Relaxed surfaces of NbPt3 (I4/mmm)

Miller indices refer to the conventional cell with roughly a = 3.9 Å, c = 8.1 Å. A slab's termination, or an adsorbate's site, needn't be the most stable one. Unless it was free, the lattice is the bulk crystal's, which may come from another functional.

A (112) slab (7 Nb and 21 Pt atoms), relaxed in r2SCAN:
28
Lattice="4.9001 0 0 0 5.57 0 0 0 28.5288" pbc="T T F"
Pt 4.884 2.785 7.341
Pt 2.503 1.432 7.412
Pt 2.503 4.138 7.412
Nb 0.044 0 7.549
Nb 3.354 2.785 9.581
Pt 3.314 0 9.666
Pt 0.867 1.395 9.713
Pt 0.867 4.175 9.713
Nb 1.73 0 11.99
Pt 4.173 1.397 11.97
Pt 1.732 2.785 11.989
Pt 4.173 4.173 11.97
Pt 0.151 0 14.264
Pt 2.602 1.392 14.264
Nb 0.151 2.785 14.264
Pt 2.602 4.178 14.264
Nb 3.473 0 16.539
Pt 3.471 2.785 16.54
Pt 1.03 1.397 16.559
Pt 1.03 4.173 16.559
Pt 4.336 1.395 18.816
Pt 4.336 4.175 18.816
Pt 1.889 0 18.863
Nb 1.849 2.785 18.948
Nb 0.259 0 20.98
Pt 2.7 1.432 21.117
Pt 2.7 4.138 21.117
Pt 0.319 2.785 21.187

A (001) slab (8 Nb and 24 Pt atoms), relaxed in r2SCAN:
32
Lattice="5.57 0 0 0 5.57 0 0 0 30.9069" pbc="T T F"
Pt 1.393 1.393 7.673
Pt 1.393 4.178 7.673
Pt 5.11 0 9.07
Pt 3.245 2.785 9.07
Nb 2.627 0 9.494
Nb 0.158 2.785 9.494
Pt 1.393 1.393 11.445
Pt 4.178 1.393 11.393
Pt 1.393 4.178 11.445
Pt 4.178 4.178 11.393
Pt 2.793 0 13.445
Nb 5.545 0 13.435
Nb 2.81 2.785 13.435
Pt 5.562 2.785 13.445
Pt 1.393 1.393 15.447
Pt 1.393 4.178 15.447
Pt 4.178 1.393 15.46
Pt 4.178 4.178 15.46
Pt 0.008 0 17.462
Nb 2.76 0 17.471
Nb 0.025 2.785 17.471
Pt 2.777 2.785 17.462
Pt 1.393 1.393 19.514
Pt 4.178 1.393 19.462
Pt 1.393 4.178 19.514
Pt 4.178 4.178 19.462
Nb 5.412 0 21.413
Nb 2.943 2.785 21.413
Pt 2.325 0 21.837
Pt 0.46 2.785 21.837
Pt 4.178 1.393 23.234
Pt 4.178 4.178 23.234

A (114) slab (14 Nb and 42 Pt atoms), relaxed in r2SCAN:
56
Lattice="5.57 0 0 0 13.7521 0 0 0 26.2108" pbc="T T F"
Pt 1.407 2.523 7.558
Pt 4.163 2.523 7.558
Pt 2.785 4.738 8.167
Pt 0 11.471 8.275
Nb 0 4.64 8.43
Nb 2.785 11.586 8.426
Pt 1.385 0.055 9.044
Pt 4.185 0.055 9.044
Pt 1.427 7.009 9.073
Pt 4.143 7.009 9.073
Pt 2.785 9.293 9.605
Nb 0 9.282 9.683
Nb 2.785 2.414 9.767
Pt 0 2.276 9.874
Pt 1.398 4.657 10.697
Pt 4.172 4.657 10.697
Pt 1.396 11.542 10.705
Pt 4.174 11.542 10.705
Nb 0 0.128 11.523
Pt 2.785 0.107 11.496
Pt 0 6.972 11.458
Nb 2.785 7.005 11.452
Pt 1.386 9.29 12.247
Pt 4.184 9.29 12.247
Pt 1.398 2.413 12.334
Pt 4.172 2.413 12.334
Nb 0 4.728 13.105
Pt 2.785 4.728 13.105
Pt 0 11.604 13.105
Nb 2.785 11.604 13.105
Pt 1.398 7.043 13.877
Pt 4.172 7.043 13.877
Pt 1.386 0.166 13.964
Pt 4.184 0.166 13.964
Nb 0 9.328 14.688
Pt 2.785 9.349 14.715
Pt 0 2.484 14.753
Nb 2.785 2.451 14.759
Pt 1.398 4.799 15.514
Pt 4.172 4.799 15.514
Pt 1.396 11.666 15.506
Pt 4.174 11.666 15.506
Pt 0 7.18 16.337
Nb 2.785 7.042 16.443
Nb 0 0.174 16.528
Pt 2.785 0.163 16.606
Pt 1.427 2.447 17.137
Pt 4.143 2.447 17.137
Pt 1.385 9.401 17.167
Pt 4.185 9.401 17.167
Nb 0 4.816 17.781
Nb 2.785 11.622 17.785
Pt 0 11.737 17.936
Pt 2.785 4.718 18.044
Pt 1.407 6.932 18.653
Pt 4.163 6.932 18.653

A (111) slab (16 Nb and 48 Pt atoms), relaxed in r2SCAN:
64
Lattice="5.57 0 0 0 17.0617 0 0 0 25.3097" pbc="T T F"
Pt 1.406 2.247 7.576
Pt 4.164 2.247 7.576
Pt 2.785 16.986 8.024
Pt 0 8.424 8.054
Nb 2.785 8.43 8.217
Nb 0 0.016 8.275
Pt 1.382 6.2 8.711
Pt 4.188 6.2 8.711
Pt 1.418 14.762 8.754
Pt 4.152 14.762 8.754
Pt 0 3.878 9.238
Pt 2.785 12.399 9.281
Nb 2.785 3.824 9.398
Nb 0 12.451 9.497
Pt 1.398 10.053 9.835
Pt 4.172 10.053 9.835
Pt 1.39 1.432 10.143
Pt 4.18 1.432 10.143
Nb 0 7.683 10.568
Nb 2.785 16.146 10.628
Pt 2.785 7.601 10.663
Pt 0 16.142 10.767
Pt 1.385 5.245 11.343
Pt 4.185 5.245 11.343
Pt 1.394 13.807 11.386
Pt 4.176 13.807 11.386
Nb 2.785 11.428 11.808
Nb 0 2.946 11.929
Pt 0 11.416 11.92
Pt 2.785 2.92 12.015
Pt 1.382 9.077 12.578
Pt 4.189 9.077 12.578
Pt 1.403 0.537 12.732
Pt 4.167 0.537 12.732
Pt 0 6.694 13.295
Nb 2.785 6.668 13.381
Pt 2.785 15.259 13.39
Nb 0 15.247 13.502
Pt 1.391 12.869 13.924
Pt 4.179 12.869 13.924
Pt 1.4 4.369 13.967
Pt 4.17 4.369 13.967
Pt 2.785 10.534 14.543
Pt 0 2.013 14.647
Nb 2.785 1.931 14.742
Nb 0 10.53 14.681
Pt 1.395 8.182 15.167
Pt 4.175 8.182 15.167
Pt 1.387 16.623 15.475
Pt 4.183 16.623 15.475
Nb 2.785 14.224 15.813
Nb 0 5.79 15.912
Pt 0 14.277 16.029
Pt 2.785 5.736 16.072
Pt 1.403 3.414 16.598
Pt 4.167 3.414 16.598
Pt 1.367 11.914 16.556
Pt 4.203 11.914 16.556
Nb 2.785 9.598 17.035
Nb 0 1.184 17.092
Pt 2.785 1.19 17.255
Pt 0 9.69 17.285
Pt 1.379 7.367 17.733
Pt 4.191 7.367 17.733
